Relaxed surfaces of Mn2CuAl (Fm-3m)

Miller indices refer to the conventional cell with roughly a = 6.0 Å. A slab's termination, or an adsorbate's site, needn't be the most stable one. Unless it was free, the lattice is the bulk crystal's, which may come from another functional.

A (110) slab (5 Al, 5 Cu and 10 Mn atoms), relaxed in r2SCAN with the first 4 atoms held:
20
Lattice="4.2505 0 0 0 6.0111 0 0 0 22.7809" pbc="T T F"
Al 0 0 11.39
Mn 2.125 1.503 11.39
Cu 0 3.006 11.39
Mn 2.125 4.508 11.39
Al 0 0.001 6.899
Mn 2.125 1.504 7.116
Mn 2.125 4.51 7.119
Cu 0 3.006 7.263
Mn 0 1.451 9.237
Mn 0 4.56 9.238
Cu 2.125 0 9.288
Al 2.125 3.005 9.264
Cu 2.125 0 13.493
Mn 0 1.451 13.544
Al 2.125 3.005 13.517
Mn 0 4.56 13.543
Cu 0 3.006 15.518
Mn 2.125 1.504 15.664
Mn 2.125 4.51 15.662
Al 0 0.001 15.882

A (100) slab (4 Al, 4 Cu and 8 Mn atoms), relaxed in r2SCAN with the first 8 atoms held:
16
Lattice="4.2505 0 0 0 4.2505 0 0 0 24.7994" pbc="T T F"
Cu 0 0 10.146
Al 2.125 2.125 10.146
Mn 2.125 0 11.648
Mn 0 2.125 11.648
Al 0 0 13.151
Cu 2.125 2.125 13.151
Mn 2.125 0 14.654
Mn 0 2.125 14.654
Al 0 0 7.122
Cu 2.125 2.125 7.24
Mn 2.125 0 8.643
Mn 0 2.125 8.643
Cu 0 0 16.209
Al 2.125 2.125 16.17
Mn 2.125 0 17.753
Mn 0 2.125 17.752

A (111) slab (6 Al, 6 Cu and 12 Mn atoms), relaxed in r2SCAN with the first 10 atoms held:
24
Lattice="4.2505 0 0 0 7.362 0 0 0 24.6915" pbc="T T F"
Cu 2.125 1.227 10.61
Cu 0 4.908 10.61
Mn 0 0 11.478
Mn 2.125 3.681 11.478
Al 0 2.454 12.346
Al 2.125 6.135 12.346
Mn 2.125 1.227 13.213
Mn 0 4.908 13.213
Cu 0 0 14.081
Cu 2.125 3.681 14.081
Cu 0 2.42 7.487
Mn 2.125 1.026 7.896
Mn 0 4.978 8.08
Al 2.125 3.535 8.621
Al 0 0.078 8.887
Mn 2.125 6.047 9.61
Mn 0 2.511 9.855
Mn 0 2.397 14.837
Mn 2.125 6.223 15.082
Al 0 4.83 15.805
Al 2.125 1.373 16.071
Mn 0 7.292 16.611
Mn 2.125 3.881 16.796
Cu 0 2.488 17.205

A (331) slab (16 Al, 16 Cu and 32 Mn atoms), relaxed in r2SCAN with the first 22 atoms held:
64
Lattice="8.5009 0 0 2.1252 9.2637 0 0 0 25.3123" pbc="T T F"
Mn 2.125 5.363 10.932
Mn 6.376 5.363 10.932
Cu 4.25 3.9 11.277
Cu 8.501 3.9 11.277
Mn 2.125 2.438 11.622
Mn 6.376 2.438 11.622
Al 4.25 0.975 11.967
Al 8.501 0.975 11.967
Mn 4.25 8.776 12.311
Mn 8.501 8.776 12.311
Cu 2.125 7.313 12.656
Cu 6.376 7.313 12.656
Mn 4.25 5.851 13.001
Mn 8.501 5.851 13.001
Al 2.125 4.388 13.346
Al 6.376 4.388 13.346
Mn 4.25 2.925 13.69
Mn 8.501 2.925 13.69
Cu 2.125 1.463 14.035
Cu 6.376 1.463 14.035
Mn 0 0 14.38
Mn 4.25 0 14.38
Cu 3.984 2.651 7.432
Mn 1.725 1.287 7.504
Al 6.121 9.244 7.533
Mn 6.267 1.289 7.632
Al 10.379 8.903 7.611
Mn 8.179 7.745 8.138
Mn 4.116 7.772 8.225
Cu 6.185 6.283 8.627
Cu 1.894 6.477 8.606
Mn 8.4 4.894 8.85
Mn 4.011 4.994 8.782
Al 6.174 3.578 8.962
Al 2.056 3.385 9.083
Mn 8.34 1.976 9.408
Mn 4.284 1.88 9.636
Cu 2.083 0.557 9.941
Cu 6.403 0.382 9.998
Mn 6.324 8.35 10.147
Mn 2.176 8.324 10.261
Al 4.267 6.811 10.629
Al 8.498 6.868 10.581
Al 4.233 7.816 14.684
Al 8.504 7.759 14.731
Mn 6.325 6.303 15.051
Mn 2.177 6.277 15.166
Cu 8.474 4.982 15.315
Cu 4.293 4.806 15.371
Mn 2.092 3.484 15.676
Mn 6.537 3.388 15.905
Al 4.32 1.979 16.229
Al 8.703 1.785 16.35
Mn 2.365 0.369 16.531
Mn 6.477 0.469 16.462
Cu 6.607 8.149 16.707
Cu 2.317 8.344 16.685
Mn 4.386 6.855 17.087
Mn 8.823 6.882 17.174
Mn 8.61 4.074 17.68
Al 6.624 5.723 17.701
Mn 4.651 4.076 17.808
Al 2.381 5.382 17.779
Cu 2.392 2.713 17.88

A (211) slab (9 Al, 9 Cu and 18 Mn atoms), relaxed in r2SCAN with the first 12 atoms held:
36
Lattice="4.2505 0 0 0 10.4115 0 0 0 24.096" pbc="T T F"
Al 0 0 10.821
Mn 0 2.603 10.821
Cu 0 5.206 10.821
Mn 0 7.809 10.821
Cu 2.125 1.735 12.048
Mn 2.125 4.338 12.048
Al 2.125 6.941 12.048
Mn 2.125 9.544 12.048
Mn 0 0.868 13.275
Al 0 3.47 13.275
Mn 0 6.073 13.275
Cu 0 8.676 13.275
Mn 2.125 2.53 7.269
Al 2.125 10.328 7.265
Mn 2.125 7.743 7.374
Cu 2.125 5.099 7.486
Al 0 6.373 8.017
Cu 0 1.184 8.129
Mn 0 3.786 8.151
Mn 0 9.054 8.245
Mn 2.125 1.099 9.624
Mn 2.125 6.353 9.632
Al 2.125 3.727 9.662
Cu 2.125 8.94 9.682
Cu 2.125 4.942 14.415
Al 2.125 10.155 14.434
Mn 2.125 2.371 14.473
Mn 2.125 7.53 14.463
Mn 0 4.83 15.851
Mn 0 10.099 15.945
Cu 0 2.289 15.967
Al 0 7.51 16.077
Cu 2.125 8.784 16.61
Mn 2.125 6.141 16.721
Mn 2.125 0.942 16.828
Al 2.125 3.557 16.831
